Relaxed structures from a DFT study of the etch step (*Si)2(*SiF)Si• + FNO(g) → (*Si)2(*SiF)SiF + NO(g) (the dangling bond taking F from FNO) on Si(100)-(2×1), with one F on each dimer atom

They can include metastable forms, forms that only their symmetry keeps from distorting, and reference structures, such as a clean host or a free molecule. Many lattices were held, and may come from another functional. Learned potentials proposed many of the starting structures, and made any amorphous part.

A slab (8 F, 16 H, 1 N, 1 O and 56 Si atoms, net moment 1 μB), relaxed in r2SCAN+rVV10 with the first 32 atoms held:
82
Lattice="10.8715 0 0 0 10.8715 0 0 0 27.5" pbc="T T F"
H 0.806 0.806 6.004
H 6.24 0.804 6
H 1.912 1.912 6.004
H 7.35 1.914 6
H 3.523 3.523 6.004
H 8.957 3.522 6
H 4.63 4.63 6.004
H 10.068 4.632 6
H 0.804 6.24 6
H 6.241 6.241 6.004
H 1.914 7.35 6
H 7.348 7.348 6.004
H 3.522 8.957 6
H 8.959 8.959 6.004
H 4.632 10.068 6
H 10.066 10.066 6.004
Si 0 0 6.927
Si 5.436 0 6.927
Si 2.718 2.718 6.927
Si 8.154 2.718 6.927
Si 0 5.436 6.927
Si 5.436 5.436 6.927
Si 2.718 8.154 6.927
Si 8.154 8.154 6.927
Si 4.077 1.359 8.286
Si 9.513 1.359 8.286
Si 1.359 4.077 8.286
Si 6.795 4.077 8.286
Si 4.077 6.795 8.286
Si 9.513 6.795 8.286
Si 1.359 9.513 8.286
Si 6.795 9.513 8.286
Si 8.136 0.018 9.645
Si 5.452 2.704 9.643
Si 10.848 2.743 9.646
Si 2.698 5.453 9.642
Si 0.026 8.125 9.644
Si 5.423 8.168 9.638
Si 2.732 10.864 9.62
Si 8.171 5.417 9.653
Si 1.35 1.348 10.918
Si 4.06 4.068 10.938
Si 9.515 9.501 10.923
Si 6.78 6.786 10.951
Si 4.089 9.545 11.018
Si 6.8 1.374 11.063
Si 9.524 4.09 11.086
Si 1.375 6.792 11.077
Si 2.718 2.68 12.249
Si 5.397 5.426 12.286
Si 8.175 8.132 12.258
Si 10.866 10.865 12.25
Si 5.447 0 12.436
Si 2.724 8.228 12.397
Si 8.141 2.739 12.469
Si 0.03 5.432 12.495
Si 9.541 1.285 13.702
Si 4.02 1.377 13.717
Si 1.372 3.902 13.722
Si 4.227 6.947 13.653
Si 6.905 9.496 13.689
Si 1.301 9.557 13.716
Si 6.716 4.151 13.752
Si 9.478 6.843 13.752
Si 2.211 0.468 14.93
Si 0.457 2.13 14.921
Si 7.658 5.956 14.947
N 3.197 6.215 14.921
Si 6.028 7.738 14.919
Si 10.386 8.656 14.942
Si 8.68 10.369 14.92
Si 4.976 3.126 14.966
Si 3.021 4.495 15.271
O 2.241 6.983 15.372
F 2.617 0.09 16.432
F 0.056 2.551 16.414
F 5.478 2.642 16.41
F 5.569 8.112 16.407
F 8.264 10.758 16.418
F 8.013 5.561 16.458
F 10.732 8.325 16.466
F 2.555 4.333 16.78
